Relaxed crystal structures

KInSn2 (P212121), relaxed in r2SCAN:
{"group": "P2_12_12_1", "cell": {"a": 6.7, "b": 11.717, "c": 6.537}, "sites": [["K", "4a", 0.1176, 0.9381, 0.1154], ["In", "4a", 0.6016, 0.1131, 0.1037], ["Sn", "4a", 0.2359, 0.2363, 0.2255], ["Sn", "4a", 0.8873, 0.1242, 0.4385]]}

RbInSn2 (P212121), relaxed in r2SCAN:
{"group": "P2_12_12_1", "cell": {"a": 6.809, "b": 11.876, "c": 6.611}, "sites": [["Rb", "4a", 0.1258, 0.9358, 0.1259], ["In", "4a", 0.6068, 0.1146, 0.1074], ["Sn", "4a", 0.2387, 0.2367, 0.223], ["Sn", "4a", 0.8854, 0.1243, 0.4426]]}

K2PtIn (I-42m), relaxed in r2SCAN:
{"group": "I-42m", "cell": {"a": 9.271, "c": 12.716}, "sites": [["K", "16j", 0.2843, -0.0337, 0.3483], ["Pt", "8i", 0.1058, 0.1058, 0.1423], ["In", "8i", 0.1596, 0.1596, 0.94]]}

KInSn2 (I-42d), relaxed in r2SCAN:
{"group": "I-42d", "cell": {"a": 6.693, "c": 23.157}, "sites": [["K", "8d", 0.8371, 0.25, 0.125], ["In", "4a", 0, 0, 0], ["In", "4b", 0, 0, 0.5], ["Sn", "16e", 0.3508, 0.1692, 0.0642]]}

RbInGa2 (Imm2), relaxed in r2SCAN:
{"group": "Imm2", "cell": {"a": 6.589, "b": 6.506, "c": 15.908}, "sites": [["Rb", "2a", 0, 0, 0.01], ["Rb", "2b", 0, 0.5, 0.3848], ["Rb", "2b", 0, 0.5, 0.1442], ["Ga", "4c", 0.205, 0, 0.2252], ["Ga", "4d", 0, 0.2011, 0.7833], ["Ga", "4d", 0, 0.313, 0.6294], ["In", "4c", 0.29, 0, 0.3929], ["In", "2a", 0, 0, 0.5231]]}

KPt2In (I-42d), relaxed in r2SCAN:
{"group": "I-42d", "cell": {"a": 7.81, "c": 5.923}, "sites": [["In", "4a", 0, 0, 0], ["K", "4b", 0, 0, 0.5], ["Pt", "8d", 0.2052, 0.25, 0.125]]}

KInSn2 (C2221), relaxed in r2SCAN:
{"group": "C222_1", "cell": {"a": 6.823, "b": 11.448, "c": 6.619}, "sites": [["K", "4b", 0, 0.9028, 0.25], ["In", "4b", 0, 0.2338, 0.25], ["Sn", "8c", 0.3626, 0.1184, 0.086]]}
